Crystal record: BaMg2PAs (P4mm)

BaMg2PAs was derived from BaMg2PBi (P4mm; itself a randomly generated crystal) by replacing Bi by As.

How was it computed?
We optimised the atoms and lattice with plane-wave PBEsol in VASP, keeping the symmetry. We then ran the hybrid HSE06@PBE (GPAW) on the result. For comparison we relaxed it with the machine-learned potential PET-OMat-S.

Computing times, on virtual CPUs of a shared server
Method | k-points | One run
PBEsol (VASP) | 6×6×4 | not given
SCAN (VASP) | 6×6×4 | not given
HSE06@PBE (GPAW) | 3×3×2 | 21 s on 2 CPUs
PET-OMat-S | n/a | under 1 s on 1 CPU
One run is the wall time to compute the 5-atom cell from scratch, at fixed geometry with those k-points, plus any analysis of its bands, orbitals and charges, which differs between methods.

A machine-learned potential finds that this structure, once disturbed, distorts and gains at least 57 meV per atom. The formation energy's elemental references include orthorhombic P.

Where are the atoms?
data_BaMg2PAs
_symmetry_space_group_name_H-M 'P4mm'
_symmetry_Int_Tables_number 99
_cell_length_a 4.464
_cell_length_b 4.464
_cell_length_c 7.161
_cell_angle_alpha 90
_cell_angle_beta 90
_cell_angle_gamma 90
loop_
_atom_site_label
_atom_site_fract_x
_atom_site_fract_y
_atom_site_fract_z
Mg1 0 0.5 0.5626
P1 0.5 0.5 0.4038
Ba1 0.5 0.5 0.9735
As1 0 0 0.7976

What is known of its stability?
At 0 K, PBEsol finds almost no stiffness against one strain, though local-orbital PBEsol+D3 in the program SIESTA finds no imaginary vibration at the zone centre.

What does the calculation predict?
Method | Band gap (eV) | Formation energy (eV/atom) | Volume per atom (Å³) | Harmonic-mean electron mass (m_e)
PBEsol | 1.04 | −0.844 | 28.54 | 0.344
HSE06@PBE | 1.80 | n/a | n/a | n/a
PET-OMat-S | n/a | −0.863 | 29.51 | n/a

In PBEsol the gap is indirect; the valence edge is mainly As p and P p; the conduction edge is mainly Ba d.